Relaxed structures: Ti2ZnO

One point defect at a time was put into Ti2ZnO: Zn vacancy; Ti interstitial; N interstitial. The perfect cell has 32 atoms. Its lattice was held, and the atoms relaxed.

Ti2ZnO (P21/m), relaxed in r2SCAN:
{"group": "P2_1/m", "cell": {"a": 2.91, "b": 4.083, "c": 8.524, "beta": 99.83}, "sites": [["O", "2e", 0.2964, 0.75, 0.5929], ["Ti", "2e", 0.1088, 0.25, 0.2175], ["Ti", "2e", 0.2997, 0.25, 0.5995], ["Zn", "2e", 0.4599, 0.25, 0.9197]]}

Ti2ZnO (started in P21/m), relaxed in PBEsol (doubtful: it relaxed to a cell whose proportions differ from the given one's by over 8%):
{"group": "Cmcm", "cell": {"a": 2.961, "b": 16.14, "c": 4.102}, "sites": [["O", "4c", 0, 0.3002, 0.75], ["Ti", "4c", 0, 0.1085, 0.25], ["Ti", "4c", 0, 0.291, 0.25], ["Zn", "4c", 0, 0.4589, 0.25]]}

Ti2ZnO (started in P21/m), relaxed in r2SCAN+D3(BJ)-ATM:
{"group": "Cmcm", "cell": {"a": 2.899, "b": 16.728, "c": 4.071}, "sites": [["O", "4c", 0, 0.2965, 0.75], ["Ti", "4c", 0, 0.1084, 0.25], ["Ti", "4c", 0, 0.2999, 0.25], ["Zn", "4c", 0, 0.4599, 0.25]]}

A neutral Zn vacancy in Ti2ZnO (P21/m), 32-atom cell, relaxed in r2SCAN:
31
Lattice="-5.8208 0 4.0827 -5.8208 0 -4.0827 -1.4552 -8.3986 4.0827" pbc="T T T"
Ti -5.826 -1.792 -2.931
O -5.96 -4.976 -1.021
Ti -7.379 -3.297 -1.021
Zn -7.472 -0.651 -1.021
Ti -5.826 -1.792 0.889
Ti -2.915 -1.843 0.898
Zn -8.724 -7.711 1.019
Ti -8.751 -4.981 1.02
Ti -5.791 -5.04 1.025
Ti -2.931 -4.981 1.021
O -7.246 -3.429 1.018
O -4.402 -3.369 0.989
Zn -5.816 -7.777 1.074
O -10.223 -3.369 1.052
Ti -8.736 -1.843 1.143
Ti -7.234 -6.635 3.062
Ti -4.374 -6.596 3.062
Ti -1.463 -6.568 3.062
Ti -10.197 -6.495 3.062
O -8.592 -5.036 3.062
O -5.807 -4.973 3.062
O -2.926 -4.968 3.062
Ti -10.179 -3.615 3.062
Ti -7.217 -3.341 3.062
Ti -4.351 -3.306 3.062
Zn -7.096 -0.687 3.062
Zn -4.351 -0.658 3.062
Zn -5.816 -7.777 5.05
Zn -8.724 -7.711 5.105
Ti -5.791 -5.04 5.099
O -7.246 -3.429 5.106

A neutral Zn vacancy in Ti2ZnO (P21/m), 32-atom cell, relaxed in PBEsol (doubtful: it relaxed to a cell whose proportions differ from the given one's by over 8%):
31
Lattice="-5.9215 0 4.1019 -5.9215 0 -4.1019 -1.4804 -8.0701 4.1019" pbc="T T T"
Ti -5.925 -1.733 -2.971
O -5.998 -4.837 -1.025
Ti -7.441 -3.323 -1.025
Zn -7.575 -0.661 -1.025
Ti -5.925 -1.733 0.92
Ti -2.963 -1.749 0.909
Zn -8.884 -7.404 1.027
Ti -8.887 -4.675 1.03
Ti -5.912 -4.704 1.034
Ti -2.966 -4.675 1.021
O -7.388 -3.219 1.026
O -4.458 -3.188 0.988
Zn -5.916 -7.458 1.077
O -10.38 -3.188 1.063
Ti -8.884 -1.749 1.142
Ti -7.362 -6.407 3.076
Ti -4.464 -6.366 3.076
Ti -10.368 -6.276 3.076
Ti -1.483 -6.307 3.076
O -8.774 -4.88 3.076
O -5.919 -4.843 3.076
O -2.993 -4.842 3.076
Ti -10.344 -3.502 3.076
Ti -7.373 -3.317 3.076
Ti -4.45 -3.328 3.076
Zn -7.246 -0.656 3.076
Zn -4.435 -0.658 3.076
Zn -5.916 -7.458 5.076
Zn -8.884 -7.404 5.126
Ti -5.912 -4.704 5.119
O -7.388 -3.219 5.127

A neutral Zn vacancy in Ti2ZnO (P21/m), 32-atom cell, relaxed in r2SCAN+D3(BJ)-ATM:
31
Lattice="-5.7978 0 4.0714 -5.7978 0 -4.0714 -1.4494 -8.3642 4.0714" pbc="T T T"
Ti -5.801 -1.775 -2.912
O -5.937 -4.955 -1.018
Ti -7.354 -3.281 -1.018
Zn -7.449 -0.648 -1.018
Ti -5.801 -1.775 0.876
Ti -2.905 -1.83 0.886
Zn -8.69 -7.68 1.016
Ti -8.716 -4.96 1.017
Ti -5.769 -5.023 1.023
Ti -2.918 -4.96 1.019
O -10.185 -3.354 1.048
O -7.215 -3.41 1.015
O -4.387 -3.354 0.987
Zn -5.792 -7.746 1.071
Ti -8.703 -1.83 1.15
Ti -7.204 -6.62 3.054
Ti -4.357 -6.581 3.054
Ti -10.158 -6.471 3.054
Ti -1.457 -6.546 3.054
O -8.557 -5.02 3.054
O -5.781 -4.956 3.054
O -2.918 -4.951 3.054
Ti -10.138 -3.597 3.054
Ti -7.188 -3.329 3.054
Ti -4.332 -3.286 3.054
Zn -7.06 -0.686 3.054
Zn -4.334 -0.656 3.054
Zn -5.792 -7.746 5.037
Zn -8.69 -7.68 5.091
Ti -5.769 -5.023 5.084
O -7.215 -3.41 5.092

A neutral Ti interstitial in Ti2ZnO (P21/m), 32-atom cell, relaxed in r2SCAN:
33
Lattice="-5.8208 0 4.0827 -5.8208 0 -4.0827 -1.4552 -8.3986 4.0827" pbc="T T T"
Zn -7.317 -0.593 -1.078
O -5.861 -4.882 -1.027
Ti -7.332 -3.304 -1.028
Ti -4.375 -3.318 -1.026
Zn -4.316 -0.641 -0.988
Zn -5.456 -7.798 1.021
Zn -7.694 -7.631 1.021
Ti -8.734 -5.11 1.021
Ti -5.936 -5.101 1.021
Ti -2.936 -4.767 1.021
O -7.318 -3.465 1.021
O -10.195 -3.437 1.021
O -4.57 -3.416 1.021
Ti -2.962 -1.967 1.021
Ti -8.74 -1.871 1.021
Ti -11.641 -1.806 1.021
Ti -5.912 -1.846 1.021
Ti -4.38 -6.367 2.901
Ti -1.488 -6.442 2.94
Zn -4.316 -0.641 3.029
O -8.75 -4.898 3.067
O -5.861 -4.882 3.069
O -2.929 -4.898 3.057
Ti -7.332 -3.304 3.069
Ti -4.375 -3.318 3.067
Zn -7.317 -0.593 3.119
Ti -10.201 -6.367 3.223
Ti -7.308 -6.442 3.184
Zn -6.548 -7.857 5.103
Zn -8.883 -7.687 5.103
Ti -4.226 -7.548 5.103
Ti -5.738 -5.081 5.103
O -7.146 -3.398 5.103

A neutral Ti interstitial in Ti2ZnO (P21/m), 32-atom cell, relaxed in PBEsol:
33
Lattice="-5.9215 0 4.1019 -5.9215 0 -4.1019 -1.4804 -8.0701 4.1019" pbc="T T T"
Zn -7.452 -0.57 -1.093
O -6.008 -4.75 -1.028
Ti -7.456 -3.245 -1.038
Zn -4.363 -0.633 -0.988
Zn -5.551 -7.493 1.025
Zn -7.803 -7.23 1.025
Ti -8.958 -4.776 1.025
Ti -5.989 -4.776 1.025
Ti -2.971 -4.55 1.025
O -7.444 -3.293 1.025
O -10.411 -3.223 1.025
O -4.606 -3.212 1.025
Ti -3.01 -1.9 1.025
Ti -8.894 -1.813 1.025
Ti -6.045 -1.78 1.025
Ti -11.853 -1.711 1.025
Ti -1.531 -6.188 2.935
Ti -4.46 -6.124 2.929
Zn -4.363 -0.633 3.039
O -6.008 -4.75 3.079
O -8.885 -4.749 3.09
O -2.963 -4.749 3.063
Ti -10.398 -3.319 3.068
Ti -4.476 -3.319 3.085
Ti -7.456 -3.245 3.089
Zn -7.452 -0.57 3.144
Ti -7.453 -6.188 3.217
Ti -10.381 -6.124 3.224
Zn -6.592 -7.527 5.127
Zn -9.001 -7.394 5.127
Ti -4.242 -7.295 5.127
Ti -5.855 -4.809 5.127
O -7.286 -3.234 5.127

A neutral Ti interstitial in Ti2ZnO (P21/m), 32-atom cell, relaxed in r2SCAN+D3(BJ)-ATM:
33
Lattice="-5.7978 0 4.0714 -5.7978 0 -4.0714 -1.4494 -8.3642 4.0714" pbc="T T T"
Zn -7.297 -0.611 -1.059
O -5.802 -4.857 -1.024
Ti -7.243 -3.278 -1.01
Ti -4.341 -3.271 -1.024
Zn -4.301 -0.603 -0.97
Zn -7.844 -7.747 1.018
Zn -5.562 -7.69 1.018
Ti -8.723 -5.074 1.018
Ti -5.812 -4.974 1.018
O -10.135 -3.446 1.018
O -7.275 -3.416 1.018
O -4.356 -3.416 1.018
Ti -2.881 -1.939 1.018
Ti -11.564 -1.833 1.018
Ti -8.701 -1.848 1.018
Ti -5.819 -1.822 1.018
Ti -4.347 -6.337 2.911
Ti -7.242 -6.419 3.034
O -8.682 -4.859 3.046
Ti -7.243 -3.278 3.046
Zn -4.301 -0.603 3.006
Ti -1.444 -6.419 3.073
O -5.802 -4.857 3.06
O -2.884 -4.859 3.061
Ti -4.341 -3.271 3.06
Zn -7.297 -0.611 3.095
Ti -10.145 -6.337 3.196
Zn -8.97 -7.706 5.089
Zn -6.7 -7.706 5.089
Ti -4.369 -7.491 5.089
Ti -5.775 -5.071 5.089
Ti -8.667 -5.007 5.089
O -7.203 -3.443 5.089

A neutral N interstitial in Ti2ZnO (P21/m), 32-atom cell, relaxed in r2SCAN:
33
Lattice="-5.8208 0 4.0827 -5.8208 0 -4.0827 -1.4552 -8.3986 4.0827" pbc="T T T"
O -5.799 -4.954 -1.022
Ti -7.268 -3.355 -1.019
Ti -4.375 -3.328 -1.029
Zn -7.306 -0.675 -1.008
Zn -4.339 -0.663 -1.035
Zn -8.532 -7.813 1.021
Zn -5.792 -7.699 1.021
Ti -8.64 -5.113 1.021
Ti -5.82 -5.008 1.021
Ti -2.908 -5.037 1.021
O -10.167 -3.449 1.021
O -7.292 -3.406 1.021
O -4.354 -3.421 1.021
Ti -11.626 -1.842 1.021
Ti -8.737 -1.825 1.021
Ti -5.832 -1.842 1.021
Ti -2.909 -1.844 1.021
Ti -10.179 -6.586 2.997
Zn -7.306 -0.675 3.049
Ti -4.358 -6.586 3.127
Ti -7.278 -6.532 3.055
Ti -1.458 -6.532 3.069
O -5.799 -4.954 3.064
O -8.753 -4.944 3.058
O -2.932 -4.944 3.066
Ti -7.268 -3.355 3.06
Ti -4.375 -3.328 3.071
Zn -4.339 -0.663 3.077
Zn -6.015 -7.8 5.103
Zn -8.752 -7.71 5.103
N -4.381 -6.315 5.103
Ti -5.911 -5.079 5.103
O -7.295 -3.398 5.103

A neutral N interstitial in Ti2ZnO (P21/m), 32-atom cell, relaxed in PBEsol (doubtful: it relaxed to a cell whose proportions differ from the given one's by over 8%):
33
Lattice="-5.9215 0 4.1019 -5.9215 0 -4.1019 -1.4804 -8.0701 4.1019" pbc="T T T"
O -5.925 -4.827 -1.023
Ti -7.4 -3.348 -1.025
Zn -7.422 -0.659 -1.012
Zn -4.422 -0.657 -1.04
Zn -8.692 -7.483 1.025
Zn -5.894 -7.391 1.025
Ti -8.889 -4.763 1.025
Ti -5.92 -4.681 1.025
Ti -2.967 -4.682 1.025
O -10.343 -3.237 1.025
O -7.401 -3.219 1.025
O -4.444 -3.209 1.025
O -1.494 -3.211 1.025
Ti -11.826 -1.757 1.025
Ti -5.946 -1.752 1.025
Ti -2.951 -1.764 1.025
Ti -8.885 -1.739 1.025
Ti -10.359 -6.332 3.018
Ti -7.403 -6.294 3.072
Ti -4.438 -6.332 3.135
Ti -1.481 -6.294 3.081
O -8.879 -4.823 3.079
O -5.925 -4.827 3.074
O -2.958 -4.823 3.074
Ti -10.366 -3.348 3.077
Ti -7.4 -3.348 3.076
Ti -4.445 -3.348 3.076
Zn -7.422 -0.659 3.063
Zn -4.422 -0.657 3.091
Zn -6.109 -7.478 5.127
Zn -8.906 -7.388 5.127
N -4.451 -6.11 5.127
Ti -5.912 -4.732 5.127

A neutral N interstitial in Ti2ZnO (P21/m), 32-atom cell, relaxed in r2SCAN+D3(BJ)-ATM:
33
Lattice="-5.7978 0 4.0714 -5.7978 0 -4.0714 -1.4494 -8.3642 4.0714" pbc="T T T"
O -5.776 -4.937 -1.019
Ti -7.239 -3.342 -1.016
Ti -4.358 -3.315 -1.026
Zn -7.275 -0.672 -1.006
Zn -4.324 -0.66 -1.032
Zn -8.5 -7.78 1.018
Zn -5.768 -7.669 1.018
Ti -8.607 -5.09 1.018
Ti -5.797 -4.986 1.018
Ti -2.897 -5.016 1.018
O -10.125 -3.433 1.018
O -7.265 -3.389 1.018
O -4.336 -3.403 1.018
Ti -11.581 -1.83 1.018
Ti -8.702 -1.81 1.018
Ti -5.809 -1.829 1.018
Ti -2.897 -1.829 1.018
Ti -10.139 -6.565 2.993
Ti -7.25 -6.511 3.047
O -8.719 -4.926 3.05
Zn -7.275 -0.672 3.041
Ti -4.341 -6.565 3.114
Ti -1.452 -6.511 3.06
O -5.776 -4.937 3.055
O -2.921 -4.926 3.057
Ti -7.239 -3.342 3.052
Ti -4.358 -3.315 3.062
Zn -4.324 -0.66 3.068
Zn -5.989 -7.768 5.089
Zn -8.718 -7.68 5.089
N -4.364 -6.297 5.089
Ti -5.886 -5.054 5.089
O -7.267 -3.381 5.089
